Relaxed structures: Fm-3m Ag(111) on P-3m1 Ag2BaS2(0001)

7 cells of Ag(111) on 3 of Ag2BaS2(0001), with [2-31] along [1-100]; the film is strained by −1.3% and −1.3% in the plane and +1.1% along its normal. The learned potential PET-MAD placed the film on the substrate, for up to three pairs of terminations. DFT then relaxed up to 6 Å on each side of the interface, with the rest of the substrate held and the rest of the film rigid, and the same atoms of each slab alone.

The interface (Ag59Ba12S24), relaxed in r2SCAN+rVV10:
95
Lattice="0 7.5389 0 -6.5289 -3.7695 0 0 0 51.84" pbc="T T F"
Ag -6.527 1.256 6.603
Ag -2.175 1.256 6.603
Ag -4.351 5.025 6.603
S -6.527 -1.257 7.075
S -4.351 2.513 7.075
S -2.175 6.282 7.075
Ba -4.35 0 9.004
Ba -6.527 3.77 9.004
Ba -2.174 3.77 9.004
S -6.526 1.255 10.847
S -2.174 1.255 10.847
S -4.35 5.025 10.847
Ag -2.176 -1.256 11.732
Ag -4.353 2.513 11.732
Ag 0 2.513 11.732
Ag -4.353 -2.513 13.511
Ag -2.176 1.256 13.511
Ag 0 5.026 13.511
S -2.176 -1.256 14.38
S -4.353 2.513 14.38
S 0 2.513 14.38
Ba -4.353 0 16.223
Ba 0 0 16.223
Ba -2.176 3.769 16.223
S -4.353 -2.513 18.066
S -2.176 1.256 18.066
S 0 5.026 18.066
Ag -2.176 -1.256 18.934
Ag -4.353 2.513 18.934
Ag 0 2.513 18.934
Ag -4.353 -2.513 20.714
Ag -2.176 1.256 20.714
Ag 0 5.026 20.714
S -2.176 -1.256 21.582
S -4.353 2.513 21.582
S 0 2.513 21.582
Ba -4.353 0 23.426
Ba 0 0 23.426
Ba -2.176 3.769 23.426
S -4.353 -2.513 25.269
S -2.176 1.256 25.269
S 0 5.026 25.269
Ag -2.176 -1.256 26.137
Ag -4.353 2.513 26.137
Ag 0 2.513 26.137
Ag -4.353 -2.513 27.917
Ag -2.176 1.256 27.917
Ag 0 5.026 27.917
S -6.524 -1.26 28.798
S -4.356 2.518 28.799
S -2.182 6.277 28.798
Ba -4.35 0.02 30.642
Ba -0.028 -0.007 30.643
Ba -2.162 3.752 30.645
S -4.343 5.016 32.438
S -2.178 1.266 32.571
S -0.019 5.015 32.577
Ag -6.424 -1.315 33.331
Ag -4.399 2.581 33.307
Ag -2.283 -1.252 33.356
Ag -6.413 1.475 35.401
Ag -4.529 -0.674 35.565
Ag -5.486 4.181 35.57
Ag -2.689 4.684 35.659
Ag -1.718 -0.115 35.774
Ag -3.601 1.992 35.828
Ag -0.835 2.577 35.856
Ag -4.25 -2.285 38.033
Ag -6.069 -0.102 38.047
Ag -5.209 2.57 38.022
Ag -1.428 5.759 38.031
Ag -3.301 0.382 38.102
Ag -0.498 0.942 38.106
Ag -2.39 3.106 38.126
Ag -5.785 -1.759 40.438
Ag -2.987 -1.22 40.438
Ag -4.852 0.934 40.438
Ag -2.054 1.472 40.438
Ag -3.92 3.626 40.438
Ag -1.122 4.165 40.438
Ag -0.189 6.857 40.438
Ag -4.538 -0.685 42.814
Ag -1.74 -0.146 42.814
Ag -6.404 1.469 42.814
Ag -3.606 2.007 42.814
Ag -0.807 2.546 42.814
Ag -5.471 4.161 42.814
Ag -2.673 4.7 42.814
Ag -4.23 -2.299 45.202
Ag -6.095 -0.145 45.202
Ag -3.297 0.394 45.202
Ag -0.499 0.932 45.202
Ag -5.163 2.547 45.202
Ag -2.365 3.086 45.202
Ag -1.432 5.779 45.202

The strained slab of Fm-3m Ag(111) alone (Ag35), relaxed in r2SCAN+rVV10:
35
Lattice="0 7.5389 0 -6.5289 -3.7695 0 0 0 23.04" pbc="T T F"
Ag -4.554 -0.677 6.756
Ag -1.756 -0.139 6.755
Ag -6.419 1.477 6.756
Ag -3.62 2.016 6.755
Ag -0.823 2.554 6.756
Ag -5.486 4.169 6.755
Ag -2.688 4.708 6.755
Ag -4.244 -2.292 9.149
Ag -6.11 -0.138 9.149
Ag -3.312 0.401 9.149
Ag -0.514 0.94 9.15
Ag -5.176 2.556 9.149
Ag -1.446 5.786 9.149
Ag -2.379 3.094 9.15
Ag -5.801 -1.75 11.522
Ag -3.003 -1.211 11.522
Ag -4.868 0.943 11.522
Ag -2.07 1.481 11.522
Ag -3.935 3.635 11.522
Ag -1.137 4.174 11.522
Ag -0.204 6.866 11.522
Ag -4.554 -0.676 13.897
Ag -1.756 -0.137 13.897
Ag -6.419 1.478 13.897
Ag -3.621 2.017 13.897
Ag -0.823 2.555 13.897
Ag -5.487 4.17 13.897
Ag -2.688 4.709 13.897
Ag -4.246 -2.29 16.285
Ag -6.111 -0.136 16.285
Ag -3.313 0.403 16.285
Ag -0.515 0.941 16.285
Ag -5.178 2.557 16.285
Ag -2.38 3.095 16.285
Ag -1.448 5.788 16.285
